Relaxed point defects in Ni6GeB2 (Immm)

Each is one defect in a periodic cell, named by the atoms that it adds and removes. Nearby atoms may have rearranged, and its site needn't be the most stable one. Unless it was free, the lattice is the bulk crystal's, which may come from another functional.

One interstitial C atom (B16CGe8Ni48), relaxed in r2SCAN with the lattice free:
73
Lattice="6.6909 6.8807 -0.0044 6.7086 -6.8975 0.0059 6.6989 -0.0028 -7.6099" pbc="T T T"
Ge 16.772 -3.432 -7.601
B 13.363 -2.407 -7.6
Ni 11.437 -1.332 -7.578
Ni 18.084 1.294 -7.597
Ge 13.337 6.853 -7.554
B 13.287 -4.426 -7.543
B 10.04 -0.008 -6.714
B 16.706 -0.016 -6.719
Ni 14.643 -3.44 -6.331
Ni 12.13 3.431 -6.305
Ni 14.648 3.429 -6.308
Ni 12.097 -3.435 -6.235
Ni 6.718 -1.427 -5.765
Ni 13.41 -1.404 -5.788
Ni 6.716 1.423 -5.785
Ni 13.407 1.396 -5.781
Ni 10.016 -4.863 -5.651
Ni 10.014 -2.013 -5.671
Ni 10.016 2.045 -5.66
Ni 10.013 4.845 -5.653
Ni 4.634 -0.005 -5.202
Ni 8.775 0.011 -5.133
Ni 11.293 0.01 -5.136
Ni 15.488 -0.017 -5.104
B 13.425 -3.441 -4.716
B 13.382 3.449 -4.727
B 10.154 -5.912 -3.888
Ge 10.085 -3.412 -3.887
Ni 11.986 4.773 -3.863
Ni 12.048 -4.75 -3.838
Ni 8.064 -4.732 -3.767
Ni 8.07 -2.136 -3.814
Ni 12.055 -2.144 -3.814
B 10.027 -1.02 -3.826
Ge 6.7 0.01 -3.816
Ge 13.359 -0.025 -3.834
B 10.027 1.023 -3.822
Ni 8.053 2.147 -3.798
Ni 12.023 2.156 -3.83
Ge 10.03 3.439 -3.823
Ni 8.056 4.75 -3.798
B 10.06 5.848 -3.841
B 6.612 -3.326 -2.922
B 6.684 3.444 -2.899
Ni 4.605 -0.003 -2.53
Ni 8.772 -0.006 -2.494
Ni 11.273 -0.02 -2.522
Ni 15.485 -0.013 -2.485
Ni 10.157 -4.811 -2.03
Ni 10.049 -2.067 -2.005
Ni 10.057 2.039 -1.995
Ni 10.049 4.846 -1.982
C 8.371 -5.167 -1.91
Ni 6.674 -1.402 -1.849
Ni 13.383 -1.387 -1.82
Ni 6.667 1.404 -1.837
Ni 13.276 1.357 -1.795
Ni 5.427 -3.434 -1.297
Ni 7.947 -3.441 -1.34
Ni 7.952 3.449 -1.337
Ni 5.451 3.464 -1.309
B 3.421 -0.112 -0.905
B 10.04 -0.001 -0.932
Ni 1.969 1.295 -0.06
Ni 1.963 -1.301 -0.013
Ni 8.667 -1.307 -0.033
Ni 11.377 -1.309 -0.011
Ge 6.694 0.004 -0.009
Ni 4.701 1.288 -0.001
Ni 8.671 1.296 -0.033
B 6.696 2.42 -0.009
Ge 10.024 3.433 -0.016
B 6.697 4.464 -0.005
